Relaxed structures: R-3m KSmS2(10-14) on P4/nmm CaHBr(001)

2 cells of KSmS2(10-14) on 5 of CaHBr(001), with [20-2-1] along [120]; the film is strained by +4.4% and −1.3% in the plane and −0.3% along its normal. The learned potential PET-MAD placed the film on the substrate, for up to three pairs of terminations. DFT then relaxed up to 6 Å on each side of the interface, with the rest of the substrate held and the rest of the film rigid, and the same atoms of each slab alone.

The interface (30 Br, 30 Ca, 30 H, 14 K, 28 S and 14 Sm atoms), relaxed in r2SCAN+rVV10:
146
Lattice="3.8405 7.681 0 -7.681 3.8405 0 0 0 56" pbc="T T F"
Br -5.762 3.845 6.991
Br -1.922 3.845 6.991
Br 1.919 3.845 6.991
Br -1.922 7.685 6.991
Br 1.919 7.685 6.991
Ca -3.842 1.923 8.348
Ca -0.001 1.923 8.348
Ca -3.842 5.763 8.348
Ca -0.001 5.763 8.348
Ca -3.842 9.604 8.348
H -0.001 0.002 9.635
H -1.927 1.922 9.634
H -3.841 3.843 9.635
H -0.001 3.843 9.635
H -5.767 5.762 9.634
H -1.927 5.762 9.634
H 1.914 5.762 9.634
H -3.841 7.683 9.635
H -0.001 7.683 9.635
H -1.927 9.603 9.634
Ca -5.767 3.843 10.929
Ca -1.926 3.843 10.929
Ca 1.914 3.843 10.929
Ca -1.926 7.683 10.929
Ca 1.914 7.683 10.929
Br -3.841 1.92 12.229
Br 0 1.92 12.229
Br -3.84 5.761 12.229
Br 0 5.761 12.229
Br -3.841 9.601 12.229
Br -5.761 3.84 14.9
Br -1.92 3.841 14.9
Br 1.92 3.841 14.9
Br -1.92 7.681 14.9
Br 1.92 7.681 14.9
Ca -3.841 1.92 16.212
Ca 0 1.92 16.212
Ca -3.84 5.761 16.212
Ca 0 5.761 16.212
Ca -3.841 9.601 16.212
H 0 0 17.504
H -1.92 1.92 17.504
H -3.841 3.84 17.504
H 0 3.84 17.504
H -5.761 5.761 17.504
H -1.92 5.761 17.504
H 1.92 5.761 17.504
H -3.841 7.681 17.504
H 0 7.681 17.504
H -1.92 9.601 17.504
Ca -5.761 3.84 18.797
Ca -1.92 3.841 18.797
Ca 1.92 3.841 18.797
Ca -1.92 7.681 18.797
Ca 1.92 7.681 18.797
Br -3.841 1.92 20.109
Br 0 1.92 20.109
Br -3.84 5.761 20.109
Br 0 5.761 20.109
Br -3.841 9.601 20.109
Br -5.761 3.84 22.78
Br -1.92 3.841 22.78
Br 1.92 3.841 22.78
Br -1.92 7.681 22.78
Br 1.92 7.681 22.78
Ca 0.005 1.913 24.092
Ca -3.846 5.76 24.076
Ca 0.004 5.772 24.084
Ca -3.843 9.607 24.081
Ca 0 9.594 24.104
H -1.902 1.91 25.362
H -3.85 3.838 25.356
H 0.007 3.856 25.351
H -5.755 5.756 25.363
H -1.932 5.769 25.351
H 1.927 5.773 25.39
H -3.844 7.688 25.377
H 0.004 7.676 25.369
H -1.942 9.602 25.387
H -3.838 11.509 25.403
Ca -1.92 3.844 26.596
Ca 1.916 3.844 26.639
Ca -5.754 3.838 26.68
Ca -1.926 7.675 26.651
Ca 1.925 7.689 26.708
Br -3.805 1.906 27.922
Br 0.042 1.985 27.956
Br -3.853 5.72 27.979
Br -0.06 5.793 27.97
Br -3.867 9.568 28.06
S 2.464 8.35 31.048
K -2.165 3.87 31.122
K -5.993 5.782 31.13
S -5.198 2.643 31.153
S 0.867 5.07 31.423
S -2.963 7.025 31.391
Sm -0.212 7.771 31.417
Sm -4.042 9.691 31.396
S -0.256 7.653 34.088
S -4.103 9.571 34.092
K -1.085 1.189 34.187
K -4.934 3.108 34.228
Sm 0.812 4.978 34.193
Sm -3.038 6.904 34.19
S -1.942 4.291 34.355
S -5.777 6.205 34.356
S 0.796 5.014 37.003
S -3.045 6.934 37.003
Sm -1.932 4.266 37.175
Sm -5.772 6.186 37.175
K -0.013 8.107 37.175
K -3.853 10.027 37.175
S -0.821 1.598 37.348
S -4.661 3.518 37.348
S -1.984 4.256 39.978
S -5.824 6.176 39.978
Sm -0.871 1.587 40.151
Sm -4.711 3.507 40.151
K 1.048 5.428 40.15
K -2.792 7.348 40.15
S 0.24 8.521 40.323
S -3.6 10.441 40.323
S -0.923 1.577 42.953
S -4.763 3.497 42.953
K -1.731 4.67 43.125
K -5.572 6.59 43.125
Sm 0.19 8.51 43.126
Sm -3.65 10.43 43.126
S 1.301 5.842 43.298
S -2.539 7.762 43.298
S 0.195 8.491 45.857
S -3.646 10.411 45.857
K -0.644 2.018 46.049
K -4.484 3.938 46.049
Sm 1.307 5.907 46.042
Sm -2.533 7.827 46.042
S -1.45 5.194 46.133
S -5.291 7.115 46.133
Sm -1.509 5.075 48.745
Sm -5.349 6.995 48.745
S 1.253 5.808 48.763
S -2.587 7.728 48.763
S -0.339 2.621 49.111
S -4.179 4.541 49.111
K 0.449 8.997 49.085
K -3.391 10.917 49.085

The strained slab of R-3m KSmS2(10-14) alone (14 K, 28 S and 14 Sm atoms), relaxed in r2SCAN+rVV10:
56
Lattice="3.8405 7.681 0 -7.681 3.8405 0 0 0 32" pbc="T T F"
S -1.323 0.725 6.956
S -5.164 2.645 6.956
K -2.139 3.892 6.959
K -5.98 5.812 6.958
S 0.88 5.134 7.255
S -2.96 7.054 7.255
Sm -0.178 7.817 7.286
Sm -4.018 9.737 7.286
Sm 0.824 5.02 10.036
Sm -3.016 6.94 10.035
S -0.239 7.695 9.955
S -4.079 9.615 9.955
K -1.064 1.233 10.062
K -4.906 3.153 10.062
S -1.92 4.33 10.212
S -5.76 6.25 10.212
S 0.824 5.076 12.854
S -3.016 6.996 12.854
Sm -1.903 4.328 13.026
Sm -5.743 6.248 13.026
K 0.016 8.168 13.026
K -3.824 10.089 13.026
S -0.792 1.66 13.198
S -4.633 3.58 13.198
S -1.955 4.318 15.829
S -5.796 6.238 15.829
Sm -0.842 1.649 16.001
Sm -4.682 3.569 16.001
K 1.077 5.49 16.001
K -2.763 7.41 16.001
S 0.269 8.583 16.174
S -3.572 10.503 16.174
S -0.894 1.639 18.803
S -4.735 3.559 18.803
K -1.702 4.731 18.976
K -5.543 6.652 18.976
Sm 0.219 8.572 18.976
Sm -3.621 10.492 18.976
S 1.33 5.904 19.149
S -2.511 7.824 19.149
S 0.223 8.553 21.707
S -3.617 10.473 21.707
K -0.615 2.08 21.899
K -4.456 4 21.899
Sm 1.336 5.969 21.893
Sm -2.504 7.889 21.893
S -1.422 5.256 21.984
S -5.262 7.176 21.984
Sm -1.48 5.137 24.596
S 1.282 5.87 24.613
Sm -5.321 7.057 24.596
S -2.559 7.79 24.613
K 0.478 9.059 24.935
K -3.362 10.979 24.935
S -0.31 2.683 24.962
S -4.151 4.603 24.962
